Relaxed structures from a DFT study of F on O's site next to N on O's site in InGaZnO4 (P2/m)

They can include metastable forms and reference structures, such as a clean host or a free molecule. Learned potentials proposed many of the starting structures, and made any amorphous part.

A periodic cell (FGa24In24NO94Zn24, charge +3, net moment 1 μB), relaxed in HSE06:
168
Lattice="-9.4983 3.2922 -8.6329 -2.0037 -9.8765 8.6329 -7.7547 6.5843 8.6329" pbc="T T T"
O -11.422 4.951 -5.393
O -8.639 3.356 -5.263
In -10.584 3.19 -4.474
In -10.507 -0.031 -4.328
In -7.646 1.657 -4.242
O -6.674 0 -3.286
O -12.362 3.3 -3.329
O -9.553 -1.656 -3.212
O -9.587 1.665 -3.225
Zn -12.404 6.46 -1.378
Ga -9.553 -1.653 -1.264
Zn -12.441 -0.002 -1.336
Zn -6.693 -0.003 -1.28
Ga -9.535 1.596 -1.265
Zn -12.424 3.255 -1.34
Zn -6.653 3.253 -1.344
Ga -3.794 1.652 -1.193
Ga -15.441 8.248 -1.244
O -10.458 -0.017 -1.054
O -10.44 3.231 -1.083
O -10.478 -3.293 -1.01
O -4.713 0.016 -1.036
O -7.708 1.651 -0.963
O -7.725 -1.639 -0.919
O -13.462 1.646 -0.938
O -13.446 4.908 -0.937
Ga -9.456 4.712 -0.753
O -12.488 6.645 0.845
O -15.187 8.242 0.833
O -3.809 -1.65 0.915
O -9.524 1.65 0.934
O -15.265 4.946 0.919
O -9.527 -4.945 1.022
O -6.786 -3.294 1.02
O -9.545 -1.651 0.951
O -12.53 0.025 1.028
O -3.783 1.645 0.964
O -12.509 3.304 1.029
O -6.794 0.001 1.055
O -1.033 -0.008 1.124
O -6.78 3.267 1.111
O -9.526 4.906 1.108
Ga -7.673 -4.946 1.184
O -12.554 -3.264 1.167
Ga -7.704 -1.654 1.248
Ga -1.96 -1.67 1.206
Ga -13.473 -1.605 1.184
Ga -13.45 1.658 1.224
Ga -13.427 4.943 1.233
Zn -10.551 -6.581 1.309
Zn -10.561 -3.288 1.294
Zn -4.816 -3.311 1.317
Zn -10.553 -0.005 1.319
Ga -7.697 1.633 1.306
Zn -16.296 6.587 1.31
Zn -4.815 -0.001 1.354
Zn -10.594 3.18 1.479
O -7.582 -4.981 3.133
O -13.539 -1.521 3.144
O -7.695 -1.662 3.196
O -1.996 -1.714 3.151
O -7.704 1.645 3.239
O -13.457 1.703 3.175
O -13.413 5.004 3.165
O -13.437 8.219 3.248
O -10.619 -3.333 3.335
O -4.849 -3.294 3.302
O -10.591 0.032 3.3
O -4.842 0.011 3.338
O -16.361 3.318 3.276
O -7.694 4.935 3.279
O -16.343 6.638 3.292
O -10.599 3.302 3.4
O -4.856 3.315 3.351
O -10.631 6.57 3.401
In -9.465 -4.925 4.111
In -12.585 -3.13 4.08
In -3.874 -4.943 4.272
In -6.722 -3.284 4.325
In -3.898 -1.66 4.333
In -15.426 -1.59 4.337
In -9.623 -1.636 4.294
In -6.752 -0.005 4.328
In -12.511 0.081 4.274
In -15.388 1.682 4.281
In -3.885 1.664 4.345
In -12.514 3.321 4.349
In -15.384 4.961 4.282
In -6.701 -6.588 4.371
In -9.623 1.635 4.379
In -6.75 3.278 4.371
In -9.628 4.93 4.42
In -12.508 6.579 4.446
O -2.897 -6.572 5.301
O -8.653 -6.544 5.285
O -8.657 -3.337 5.276
O -2.903 -3.304 5.313
O -14.423 -3.216 5.325
O -11.567 -1.546 5.348
O -8.646 -0.024 5.337
O -14.418 0.051 5.327
O -14.421 3.324 5.308
O -5.777 -4.941 5.445
O -17.327 1.67 5.424
O -8.643 3.284 5.378
O -5.781 -8.221 5.485
O -5.802 -1.643 5.451
O -5.792 1.645 5.475
O -11.568 1.667 5.458
O -11.562 4.935 5.501
O -11.94 -4.17 5.9
N -12.202 -3.598 7.079
Zn -2.945 -6.567 7.268
Zn -8.704 -3.347 7.272
Ga -11.519 -1.625 7.253
Zn -8.688 -0.023 7.319
Zn -14.362 0.157 7.274
Ga -17.329 1.671 7.342
Zn -14.449 3.331 7.301
Zn -8.725 6.611 7.323
Ga -5.813 -4.937 7.4
Ga -5.812 -1.656 7.398
F -15.489 -1.639 7.442
Ga -5.807 1.629 7.409
Ga -11.548 1.658 7.393
Zn -8.713 3.277 7.355
Ga -11.573 4.94 7.448
O -6.711 -6.589 7.588
O -6.734 -3.296 7.568
O -18.244 0.042 7.638
O -12.438 -0.014 7.583
O -6.716 -0.005 7.616
O -12.479 3.284 7.602
O -6.719 3.285 7.62
O -9.664 -5.013 7.739
O -3.959 -4.946 7.729
O -9.708 -1.689 7.661
O -9.715 1.624 7.709
O -15.5 1.673 7.707
O -9.71 4.957 7.732
O -3.945 -8.199 7.764
O -11.602 -1.787 9.416
O -5.824 -4.933 9.538
O -14.554 -0.066 9.531
O -5.792 -1.653 9.552
O -11.558 1.613 9.555
O -8.804 -3.32 9.689
O -8.824 -0.044 9.653
O -8.782 3.274 9.651
Ga -9.739 -1.689 9.83
Ga -3.942 -8.22 9.873
Zn -12.549 -0.06 9.906
Zn -6.825 -0.007 9.92
Ga -9.708 1.622 9.852
Zn -6.801 -6.585 9.993
Ga -9.615 -4.964 10.028
Zn -6.819 -3.284 9.953
Ga -15.416 -1.646 10.033
Zn -12.585 -3.296 10.139
O -9.76 -1.658 11.784
O -9.704 1.64 11.794
O -6.887 -3.263 11.947
O -12.608 -0.04 11.898
In -8.766 0.002 12.892
In -8.776 -3.262 12.953
In -11.63 -1.638 12.973
O -10.657 -3.271 13.987
O -7.842 -4.905 14.122

A periodic cell (FGa24In24NO94Zn24, charge +1, net moment 1 μB), relaxed in HSE06:
168
Lattice="-9.4983 3.2922 -8.6329 -2.0037 -9.8765 8.6329 -7.7547 6.5843 8.6329" pbc="T T T"
O -11.479 4.972 -5.419
O -8.6 3.288 -5.32
In -10.502 -0.003 -4.312
In -7.631 1.644 -4.3
In -10.501 3.285 -4.318
O -6.658 0.003 -3.286
O -12.416 3.312 -3.333
O -9.563 -1.649 -3.181
O -9.558 1.646 -3.187
Zn -12.446 -0.001 -1.324
Zn -6.698 -0.001 -1.298
Zn -12.442 3.301 -1.332
Zn -6.688 3.287 -1.323
Ga -9.545 4.918 -1.284
Ga -15.298 8.226 -1.266
Ga -9.554 -1.646 -1.238
Ga -9.556 1.643 -1.239
Ga -3.804 1.65 -1.23
O -10.461 3.288 -1.063
Zn -12.433 6.582 -1.072
O -10.465 -3.301 -1.024
O -10.47 0.001 -1.035
O -4.708 0.001 -1.026
O -13.465 4.943 -0.957
O -7.711 -1.656 -0.933
O -13.453 1.65 -0.932
O -7.714 1.652 -0.919
O -9.531 -4.96 0.915
O -3.786 -1.662 0.924
O -9.539 -1.634 0.918
O -9.55 1.661 0.935
O -15.29 4.943 0.932
O -9.566 4.97 0.936
O -15.289 8.222 0.936
O -6.792 -3.301 1.036
O -6.802 0 1.032
O -3.801 1.644 0.959
O -12.547 3.301 1.048
O -12.541 -3.289 1.09
O -12.554 -0.003 1.067
O -1.044 0.009 1.071
O -6.793 3.3 1.07
O -12.546 6.581 1.075
Ga -7.693 -4.949 1.237
Ga -7.7 -1.652 1.236
Ga -13.463 -1.646 1.226
Ga -1.945 -1.649 1.248
Ga -13.455 1.651 1.244
Ga -7.706 1.65 1.243
Zn -10.56 -6.593 1.323
Zn -10.539 -3.298 1.262
Zn -4.811 -3.308 1.32
Zn -10.565 0.006 1.315
Zn -4.822 -0.021 1.286
Zn -10.566 3.306 1.329
Ga -13.469 4.922 1.299
Zn -16.31 6.583 1.339
O -7.687 -4.949 3.186
O -13.483 -1.68 3.211
O -7.695 -1.652 3.183
O -1.955 -1.645 3.197
O -13.46 1.649 3.193
O -7.692 1.648 3.191
O -13.454 4.943 3.222
O -7.705 4.944 3.193
O -13.45 8.222 3.219
O -10.531 -3.297 3.254
O -4.857 -3.305 3.309
O -4.879 -0.055 3.278
O -10.606 0.001 3.304
O -16.358 3.309 3.314
O -10.606 3.304 3.319
O -4.798 3.293 3.34
O -16.353 6.584 3.326
O -10.618 6.583 3.371
In -12.419 -3.293 4.176
In -15.425 -1.567 4.219
In -3.919 1.572 4.229
In -6.748 -6.586 4.326
In -9.604 -4.948 4.299
In -3.877 -4.943 4.306
In -6.752 -3.297 4.315
In -3.882 -1.668 4.318
In -9.609 -1.642 4.296
In -12.505 0.007 4.307
In -6.764 -0.012 4.314
In -9.628 1.649 4.308
In -15.386 1.668 4.318
In -12.502 3.291 4.332
In -6.753 3.295 4.312
In -15.387 4.942 4.344
In -9.627 4.933 4.349
In -12.512 6.582 4.375
O -8.649 -6.586 5.325
O -2.901 -6.578 5.327
F -14.396 -3.291 5.34
O -8.654 -3.295 5.319
O -2.905 -3.3 5.324
O -14.42 -0.022 5.293
O -8.656 0.003 5.313
O -14.403 3.29 5.329
O -8.645 3.287 5.325
O -11.566 -4.916 5.386
O -5.802 -4.94 5.448
O -11.568 -1.671 5.38
O -5.804 -1.651 5.443
O -11.553 1.642 5.437
O -5.78 1.645 5.41
O -17.313 1.651 5.441
O -5.804 -8.222 5.468
O -11.555 4.932 5.467
Zn -2.943 -6.58 7.303
Zn -8.715 -3.29 7.308
Ga -11.549 -1.627 7.344
Zn -14.443 -0.017 7.294
Zn -8.69 0.012 7.305
Zn -14.444 3.283 7.319
Zn -8.689 3.295 7.318
Zn -8.691 6.588 7.32
Ga -5.812 -4.932 7.383
Ga -5.802 -1.637 7.39
Ga -17.301 1.634 7.386
Ga -11.552 1.648 7.386
Ga -5.799 1.651 7.37
Ga -11.55 4.931 7.411
N -12.488 -3.293 7.482
O -6.714 -6.579 7.615
O -6.72 -3.288 7.6
O -18.215 -0.014 7.582
O -12.461 0.005 7.561
O -6.711 0.014 7.57
O -12.464 3.286 7.595
O -6.705 3.293 7.563
O -3.963 -8.222 7.731
O -9.718 -4.957 7.701
O -3.971 -4.943 7.728
O -15.47 -1.656 7.674
O -9.719 -1.623 7.69
O -15.457 1.628 7.691
O -9.712 1.653 7.707
O -9.703 4.944 7.714
O -5.796 -1.624 9.545
O -5.809 -4.926 9.596
O -11.572 -1.68 9.562
O -11.548 1.628 9.564
O -8.817 -3.287 9.655
O -14.544 -0.018 9.675
O -8.8 -0.004 9.678
O -8.787 3.291 9.68
Ga -3.96 -8.225 9.862
Zn -6.82 -6.578 9.945
Ga -9.719 -4.932 9.874
Zn -6.834 -3.264 9.908
Ga -15.47 -1.635 9.929
Ga -9.722 -1.643 9.868
Ga -9.705 1.646 9.874
Zn -12.566 -0.014 9.957
Zn -6.822 0.011 9.959
Zn -12.563 -3.293 10.068
O -9.726 -1.639 11.819
O -9.707 1.649 11.823
O -6.891 -3.231 11.904
O -12.61 -0.011 11.949
In -8.776 -3.274 12.942
In -8.761 0.004 12.941
In -11.634 -1.639 12.973
O -7.788 -4.93 14.04
O -10.657 -3.286 13.968

A periodic cell (FGa24In24NO94Zn24), relaxed in HSE06:
168
Lattice="-9.4983 3.2922 -8.6329 -2.0037 -9.8765 8.6329 -7.7547 6.5843 8.6329" pbc="T T T"
O -11.437 4.912 -5.456
O -8.624 3.289 -5.335
In -10.494 -0.007 -4.258
In -7.63 1.647 -4.327
In -10.494 3.3 -4.263
O -6.655 0.002 -3.317
O -12.405 3.302 -3.295
O -9.547 -1.657 -3.169
O -9.545 1.65 -3.169
Zn -12.44 0.003 -1.297
Zn -6.735 0.022 -1.338
Ga -3.82 1.667 -1.252
Zn -12.427 3.289 -1.305
Zn -6.702 3.298 -1.327
Zn -12.428 6.578 -1.335
Ga -9.553 -1.644 -1.224
Ga -9.551 1.653 -1.217
Ga -9.546 4.939 -1.23
Ga -15.268 8.22 -1.247
O -10.462 -3.296 -1.03
O -10.459 0.004 -1.039
O -4.76 0.034 -1.038
O -10.456 3.297 -1.045
O -7.706 -1.642 -0.916
O -13.462 1.651 -0.925
O -7.713 1.659 -0.916
O -13.43 4.932 -0.916
O -3.713 -1.627 0.805
O -9.54 -4.947 0.935
O -9.543 -1.644 0.932
O -1.073 -0.038 0.939
O -9.543 1.651 0.94
O -3.798 1.653 0.923
O -9.541 4.932 0.945
O -15.29 4.953 0.925
O -15.284 8.212 0.914
O -12.545 -3.302 1.041
O -6.777 -3.292 1.045
O -12.54 -0.002 1.044
O -6.794 0.009 1.071
O -12.531 3.291 1.062
O -6.797 3.296 1.06
O -12.53 6.584 1.062
Ga -7.693 -4.941 1.244
Ga -13.456 -1.651 1.241
Ga -7.695 -1.648 1.243
Ga -13.457 1.648 1.241
Ga -13.453 4.943 1.24
Zn -10.564 -6.61 1.309
Zn -10.561 -3.3 1.318
Zn -4.776 -3.29 1.297
Zn -4.8 -0.007 1.306
Ga -7.704 1.655 1.286
Zn -16.387 6.585 1.322
Ga -1.904 -1.7 1.383
Zn -10.559 0.005 1.35
Zn -10.555 3.294 1.372
O -7.698 -4.938 3.188
O -13.451 -1.653 3.185
O -7.697 -1.657 3.183
O -13.466 1.643 3.18
O -7.714 1.666 3.229
O -13.457 4.938 3.188
O -7.714 4.927 3.23
O -13.455 8.235 3.19
O -10.606 -3.294 3.305
O -4.832 -3.276 3.29
O -1.958 -1.635 3.261
O -10.599 0.013 3.331
O -4.834 -0.029 3.289
O -16.364 3.296 3.304
O -4.866 3.288 3.323
O -16.368 6.587 3.332
O -10.597 6.569 3.34
O -10.587 3.294 3.359
In -6.754 -6.582 4.312
In -9.629 -4.941 4.302
In -3.874 -4.933 4.308
In -12.502 -3.295 4.31
In -6.747 -3.293 4.299
In -9.628 -1.651 4.311
In -15.38 -1.647 4.306
In -12.51 -0.004 4.307
In -6.747 -0.006 4.29
In -15.386 1.647 4.304
In -3.874 1.638 4.296
In -12.52 3.288 4.297
In -15.385 4.94 4.306
In -12.515 6.588 4.303
In -3.887 -1.647 4.367
In -9.634 1.648 4.411
In -6.754 3.291 4.389
In -9.629 4.936 4.381
O -8.66 -6.584 5.312
O -2.903 -6.581 5.324
O -14.398 -3.301 5.307
O -8.649 -3.301 5.31
O -2.91 -3.298 5.347
O -14.41 -0.001 5.31
O -8.63 -0.034 5.309
O -14.419 3.294 5.315
O -5.811 -8.229 5.441
O -11.547 -4.932 5.446
O -5.8 -4.931 5.435
O -11.555 -1.652 5.44
O -5.807 -1.656 5.445
O -11.615 1.647 5.427
O -5.776 1.602 5.423
O -17.308 1.652 5.443
O -8.656 3.308 5.416
O -11.615 4.939 5.458
Zn -2.943 -6.555 7.307
Zn -8.698 -3.308 7.296
Zn -14.442 -0.006 7.296
Zn -8.688 -0.047 7.305
Zn -14.471 3.286 7.297
Zn -8.607 6.735 7.31
Ga -5.811 -4.932 7.385
Ga -11.556 -1.657 7.388
Ga -5.808 -1.648 7.397
Ga -11.571 1.617 7.378
Ga -5.765 1.625 7.379
Ga -17.29 1.654 7.385
Zn -8.621 3.167 7.439
Ga -11.707 4.95 7.379
F -9.799 5.056 7.361
O -9.751 1.551 7.53
O -6.615 3.274 7.467
O -6.729 -6.57 7.581
O -12.462 -3.3 7.592
O -6.722 -3.293 7.595
O -18.182 0 7.597
O -12.481 -0.023 7.591
O -6.707 -0.002 7.589
O -12.496 3.272 7.598
O -3.982 -8.196 7.695
O -9.713 -4.94 7.71
O -3.972 -4.931 7.713
O -15.434 -1.651 7.702
O -9.717 -1.678 7.712
O -15.458 1.641 7.706
O -11.524 1.639 9.538
N -8.791 3.332 9.457
O -5.801 -4.941 9.567
O -11.55 -1.653 9.573
O -5.802 -1.639 9.557
O -8.804 -3.296 9.707
O -14.541 0 9.685
O -8.811 0.014 9.67
Ga -3.96 -8.243 9.87
Ga -9.708 -4.939 9.915
Zn -6.82 -3.288 9.948
Ga -15.45 -1.65 9.872
Ga -9.707 -1.637 9.875
Zn -12.555 0.005 9.948
Zn -6.826 0.021 9.942
Ga -9.671 1.706 9.891
Zn -6.825 -6.58 9.971
Zn -12.56 -3.297 9.977
O -9.709 -1.64 11.828
O -9.7 1.665 11.848
O -6.856 -3.288 11.934
O -12.607 0.004 11.943
In -8.754 -3.289 12.934
In -11.633 -1.641 12.946
In -8.759 0.003 12.947
O -10.644 -3.271 13.976
O -7.788 -4.908 14.067

A periodic cell (FGa24In24NO94Zn24, charge +3, net moment 1 μB), relaxed in DD-r2SCAN (24.7% exact exchange):
168
Lattice="-9.4467 3.2725 -8.5453 -1.9887 -9.8174 8.5453 -7.7065 6.545 8.5453" pbc="T T T"
O -11.355 4.919 -5.347
O -8.59 3.334 -5.216
In -10.52 3.175 -4.423
In -10.446 -0.03 -4.291
In -7.6 1.648 -4.2
O -6.636 -0.002 -3.254
O -12.293 3.282 -3.297
O -9.498 -1.647 -3.184
O -9.532 1.653 -3.191
Zn -12.337 6.433 -1.363
Ga -9.499 -1.647 -1.252
Zn -12.368 -0.001 -1.322
Zn -6.649 -0.006 -1.266
Zn -12.354 3.239 -1.325
Zn -6.608 3.233 -1.325
Ga -9.483 1.581 -1.249
Ga -3.768 1.641 -1.18
Ga -15.348 8.2 -1.236
O -10.384 3.208 -1.078
O -10.417 -3.276 -1.002
O -10.399 -0.022 -1.046
O -4.682 0.014 -1.03
O -7.663 1.639 -0.959
O -7.681 -1.632 -0.918
O -13.387 1.637 -0.939
O -13.372 4.884 -0.939
Ga -9.402 4.678 -0.769
O -12.411 6.609 0.818
O -15.093 8.193 0.816
O -9.486 -1.644 0.934
O -3.781 -1.641 0.9
O -9.467 1.638 0.91
O -3.755 1.634 0.948
O -15.175 4.919 0.905
O -9.467 -4.918 1.007
O -6.744 -3.277 0.998
O -12.457 0.028 1.006
O -6.751 -0.002 1.03
O -12.436 3.287 1.003
O -12.481 -3.243 1.147
O -1.023 -0.009 1.1
O -6.738 3.247 1.08
O -9.469 4.872 1.083
Ga -7.624 -4.918 1.161
Ga -1.944 -1.659 1.186
Ga -13.392 -1.593 1.16
Ga -7.655 -1.646 1.22
Ga -13.371 1.651 1.196
Ga -13.348 4.916 1.203
Zn -10.488 -6.546 1.288
Zn -10.5 -3.271 1.267
Zn -4.786 -3.292 1.288
Zn -10.493 -0.008 1.287
Zn -4.785 -0.002 1.324
Ga -7.648 1.622 1.269
Zn -16.202 6.55 1.283
Zn -10.532 3.161 1.442
O -7.533 -4.954 3.093
O -1.978 -1.701 3.113
O -13.459 -1.508 3.1
O -13.377 1.696 3.129
O -13.33 4.978 3.119
O -7.647 -1.652 3.151
O -7.657 1.636 3.187
O -16.265 3.301 3.23
O -7.647 4.906 3.229
O -16.245 6.602 3.249
O -13.355 8.169 3.209
O -10.553 -3.314 3.289
O -4.817 -3.274 3.257
O -10.527 0.032 3.253
O -4.81 0.011 3.292
O -10.535 3.283 3.349
O -4.823 3.295 3.301
O -10.568 6.531 3.354
In -12.508 -3.112 4.029
In -9.41 -4.895 4.066
In -3.848 -4.913 4.218
In -9.565 -1.626 4.24
In -12.437 0.081 4.22
In -15.297 1.673 4.228
In -15.291 4.932 4.229
In -6.658 -6.549 4.323
In -6.679 -3.265 4.273
In -15.334 -1.578 4.279
In -3.871 -1.649 4.281
In -6.709 -0.004 4.271
In -9.564 1.626 4.322
In -3.858 1.656 4.293
In -12.438 3.302 4.293
In -6.707 3.26 4.311
In -9.567 4.901 4.364
In -12.431 6.54 4.398
O -8.599 -6.503 5.232
O -2.876 -6.533 5.241
O -8.603 -3.315 5.218
O -14.333 3.306 5.247
O -2.883 -3.284 5.255
O -14.334 -3.193 5.267
O -11.5 -1.539 5.285
O -8.592 -0.023 5.274
O -14.333 0.052 5.266
O -8.587 3.264 5.314
O -5.742 -8.171 5.427
O -5.739 -4.91 5.385
O -5.767 -1.632 5.389
O -5.757 1.636 5.41
O -17.224 1.661 5.362
O -11.499 1.657 5.394
O -11.49 4.903 5.439
O -11.859 -4.156 5.831
N -12.13 -3.571 7.005
Zn -2.922 -6.527 7.195
Zn -8.648 -3.325 7.198
Ga -11.451 -1.613 7.176
Zn -8.633 -0.02 7.24
Zn -14.279 0.149 7.201
Zn -14.359 3.309 7.224
Ga -5.775 -4.906 7.322
Ga -5.777 -1.643 7.318
Ga -11.48 1.647 7.313
Ga -5.773 1.622 7.327
Ga -17.226 1.659 7.266
Zn -8.656 3.258 7.276
Zn -8.666 6.571 7.251
F -15.396 -1.625 7.357
Ga -11.5 4.909 7.367
O -6.664 -6.55 7.508
O -6.69 -3.275 7.486
O -12.363 -0.013 7.497
O -6.674 -0.002 7.531
O -12.402 3.264 7.52
O -6.675 3.267 7.535
O -3.933 -4.916 7.642
O -9.649 -1.676 7.57
O -18.132 0.041 7.554
O -9.656 1.616 7.619
O -15.408 1.663 7.618
O -9.649 4.926 7.642
O -3.915 -8.151 7.677
O -9.607 -4.983 7.651
O -11.532 -1.782 9.304
O -5.784 -4.901 9.434
O -5.754 -1.64 9.447
O -14.465 -0.068 9.421
O -8.769 -0.043 9.543
O -11.484 1.602 9.451
O -8.725 3.255 9.544
O -8.75 -3.299 9.572
Ga -9.678 -1.678 9.712
Ga -9.645 1.614 9.738
Ga -3.909 -8.171 9.764
Zn -6.778 -3.262 9.832
Zn -12.471 -0.062 9.789
Zn -6.784 -0.004 9.803
Zn -6.756 -6.545 9.871
Ga -9.555 -4.934 9.903
Ga -15.318 -1.637 9.92
Zn -12.505 -3.286 10.016
O -9.701 -1.648 11.649
O -9.641 1.631 11.663
O -6.843 -3.241 11.81
O -12.529 -0.042 11.765
In -8.719 -3.242 12.81
In -11.556 -1.63 12.835
In -8.71 0.002 12.752
O -10.586 -3.252 13.84
O -7.787 -4.875 13.969

A periodic cell (FGa24In24NO94Zn24, charge +1, net moment 1 μB), relaxed in DD-r2SCAN (24.7% exact exchange):
168
Lattice="-9.4467 3.2725 -8.5453 -1.9887 -9.8174 8.5453 -7.7065 6.545 8.5453" pbc="T T T"
O -11.415 4.943 -5.37
O -8.553 3.269 -5.275
In -10.443 -0.003 -4.274
In -7.588 1.635 -4.262
In -10.442 3.266 -4.278
O -6.622 0.004 -3.254
O -12.345 3.293 -3.298
O -9.51 -1.638 -3.151
O -9.504 1.636 -3.157
Zn -12.373 -0.002 -1.306
Zn -6.658 -0.001 -1.283
Zn -12.369 3.281 -1.313
Zn -6.647 3.267 -1.306
Ga -9.491 4.887 -1.268
Ga -15.214 8.179 -1.25
Ga -9.501 -1.635 -1.225
Ga -9.502 1.632 -1.225
Ga -3.785 1.641 -1.215
O -10.4 3.267 -1.052
Zn -12.365 6.543 -1.08
O -10.406 -3.28 -1.016
O -10.41 0.001 -1.025
O -4.681 0.002 -1.018
O -13.388 4.915 -0.956
O -7.669 -1.645 -0.929
O -13.378 1.639 -0.927
O -7.671 1.643 -0.915
O -9.474 -4.929 0.902
O -3.763 -1.651 0.912
O -9.483 -1.625 0.907
O -3.778 1.634 0.948
O -9.493 1.651 0.923
O -15.199 4.915 0.915
O -9.51 4.943 0.918
O -15.198 8.174 0.919
O -6.753 -3.28 1.018
O -12.481 -0.002 1.05
O -6.763 0 1.015
O -12.474 3.283 1.027
O -12.468 -3.269 1.073
O -1.038 0.01 1.053
O -6.754 3.281 1.052
O -12.471 6.542 1.055
Ga -7.646 -4.919 1.214
Zn -10.48 -3.278 1.24
Ga -13.384 -1.635 1.207
Ga -7.654 -1.642 1.215
Ga -1.933 -1.637 1.226
Ga -13.375 1.641 1.221
Ga -7.66 1.64 1.221
Zn -10.5 -6.553 1.296
Zn -4.785 -3.286 1.295
Zn -10.505 0.006 1.29
Zn -4.796 -0.021 1.264
Zn -10.506 3.287 1.301
Ga -13.387 4.896 1.272
Zn -16.218 6.544 1.31
O -7.641 -4.919 3.146
O -7.649 -1.642 3.145
O -10.469 -3.277 3.216
O -13.404 -1.669 3.173
O -1.942 -1.634 3.158
O -4.85 -0.054 3.239
O -13.38 1.64 3.153
O -7.645 1.638 3.152
O -13.374 4.915 3.18
O -7.66 4.915 3.153
O -13.371 8.173 3.177
O -4.828 -3.284 3.268
O -10.544 0.001 3.263
O -16.262 3.29 3.272
O -10.543 3.286 3.276
O -4.77 3.274 3.3
O -16.258 6.545 3.282
O -10.555 6.545 3.33
In -12.347 -3.272 4.132
In -15.334 -1.558 4.174
In -3.895 1.564 4.184
In -6.707 -6.546 4.276
In -9.547 -4.918 4.252
In -3.854 -4.913 4.257
In -6.712 -3.277 4.268
In -3.858 -1.658 4.272
In -9.553 -1.631 4.25
In -12.431 0.009 4.259
In -6.723 -0.011 4.268
In -9.572 1.64 4.259
In -15.296 1.659 4.27
In -12.428 3.273 4.282
In -6.713 3.276 4.264
In -15.297 4.913 4.294
In -9.571 4.904 4.302
In -12.439 6.544 4.326
O -14.335 -0.021 5.24
O -8.597 -6.546 5.27
O -2.883 -6.538 5.272
O -11.497 -4.888 5.33
F -14.313 -3.27 5.282
O -8.602 -3.275 5.265
O -2.886 -3.281 5.27
O -11.5 -1.659 5.325
O -8.605 0.004 5.26
O -14.318 3.272 5.273
O -8.593 3.267 5.271
O -5.77 -8.172 5.411
O -5.767 -4.91 5.391
O -5.77 -1.641 5.387
O -17.212 1.642 5.384
O -11.485 1.634 5.38
O -5.746 1.636 5.356
O -11.487 4.903 5.41
Zn -2.921 -6.54 7.233
Zn -8.66 -3.27 7.238
Zn -14.354 -0.016 7.225
Zn -8.635 0.014 7.236
Zn -14.356 3.265 7.247
Zn -8.635 3.276 7.247
Ga -5.778 -4.902 7.311
Ga -11.48 -1.615 7.272
Ga -5.768 -1.627 7.317
Ga -17.2 1.626 7.312
Ga -11.484 1.64 7.312
Ga -5.766 1.641 7.298
Ga -11.483 4.903 7.337
Zn -8.638 6.551 7.251
N -12.414 -3.273 7.396
O -6.672 -6.539 7.538
O -6.679 -3.268 7.521
O -18.108 -0.011 7.505
O -12.386 0.007 7.484
O -6.67 0.014 7.493
O -12.389 3.268 7.517
O -6.665 3.274 7.487
O -3.94 -8.17 7.648
O -9.659 -4.929 7.618
O -3.947 -4.913 7.646
O -15.379 -1.647 7.588
O -9.66 -1.613 7.607
O -15.366 1.62 7.607
O -9.655 1.645 7.624
O -9.646 4.916 7.63
O -5.757 -1.615 9.446
O -5.771 -4.895 9.497
O -11.501 -1.671 9.456
O -11.476 1.62 9.464
O -8.763 -3.267 9.55
O -14.456 -0.017 9.565
O -8.746 -0.003 9.571
O -8.733 3.273 9.574
Ga -3.932 -8.175 9.756
Zn -6.779 -6.538 9.835
Ga -9.659 -4.902 9.763
Zn -6.794 -3.244 9.798
Ga -15.373 -1.627 9.813
Ga -9.662 -1.633 9.757
Zn -12.491 -0.013 9.841
Zn -6.781 0.011 9.844
Ga -9.644 1.637 9.764
Zn -12.49 -3.272 9.954
O -9.666 -1.628 11.691
O -9.646 1.64 11.695
O -6.848 -3.211 11.777
O -12.532 -0.011 11.817
In -8.721 -3.254 12.807
In -11.563 -1.629 12.838
In -8.706 0.005 12.804
O -10.59 -3.266 13.826
O -7.739 -4.9 13.898
